Relaxed point defects in TaNb4C4 (I4/m)

Each is one defect in a periodic cell, named by the atoms that it adds and removes. Nearby atoms may have rearranged, and its site needn't be the most stable one. Unless it was free, the lattice is the bulk crystal's, which may come from another functional.

As in place of one C atom (AsC31Nb32Ta8), relaxed in r2SCAN:
72
Lattice="-6.9982 6.9982 0 6.9982 0 9.0308 13.9963 13.9963 18.0616" pbc="T T T"
C -1.396 4.176 2.269
Nb -4.831 7.744 2.272
Nb 1.344 2.73 4.543
C -2.079 6.315 4.508
Ta 0.002 6.997 4.532
Nb -2.734 8.335 4.516
C 0.684 4.911 4.583
C 4.181 1.4 6.761
Ta 3.507 3.496 6.772
Nb 0.754 4.843 6.77
C 2.827 5.59 6.769
Nb 2.167 7.744 6.759
Nb -0.752 9.152 6.77
C -1.396 11.175 6.762
C 6.308 2.066 9.031
Nb 5.276 4.102 9.031
Nb 2.742 5.65 9.031
C 4.895 6.333 9.031
C 2.098 7.639 9.031
Nb 4.235 8.357 9.031
Nb 1.374 9.597 9.031
As 0.57 11.905 9.031
C 8.42 2.798 11.304
Nb 4.849 6.245 11.285
C 4.182 8.407 11.294
Nb 6.239 9.163 11.295
Ta 3.512 10.495 11.303
C 5.59 11.185 11.285
C 2.827 12.591 11.294
Nb 2.16 14.759 11.291
Nb 7.792 4.807 11.476
C 9.094 7.676 13.546
C 6.322 9.08 13.544
Nb 8.342 9.728 13.519
Nb 5.642 11.246 13.539
C 7.682 11.909 13.479
Nb 4.264 15.333 13.546
Nb 9.764 5.667 13.56
C 4.919 13.313 13.553
Nb 7.792 11.806 15.616
Nb 11.847 6.245 15.807
C 11.18 8.407 15.799
C 8.42 9.796 15.788
Ta 10.51 10.495 15.789
C 9.825 12.591 15.798
Nb 9.158 14.759 15.801
Nb 6.239 16.162 15.797
C 5.59 18.184 15.808
Ta 13.949 7.218 18.062
C 13.286 9.179 18.062
Nb 12.668 11.256 18.062
Nb 9.89 12.726 18.062
C 11.946 13.33 18.062
Ta 13.988 13.978 18.062
C 9.086 14.705 18.062
Nb 11.241 15.358 18.062
Nb 8.358 16.775 18.062
C 7.681 18.91 18.062
C 15.408 9.823 20.318
Nb 14.75 11.841 20.323
Nb 11.852 13.248 20.321
C 11.179 15.397 20.332
Nb 13.245 16.151 20.323
Ta 10.505 17.492 20.32
C 9.825 19.587 20.324
Nb 16.762 12.665 22.563
Ta 13.998 13.995 22.56
C 16.093 14.674 22.577
C 13.321 16.078 22.579
Nb 12.64 18.244 22.584
Nb 18.85 13.248 24.833
C 15.408 16.821 24.836
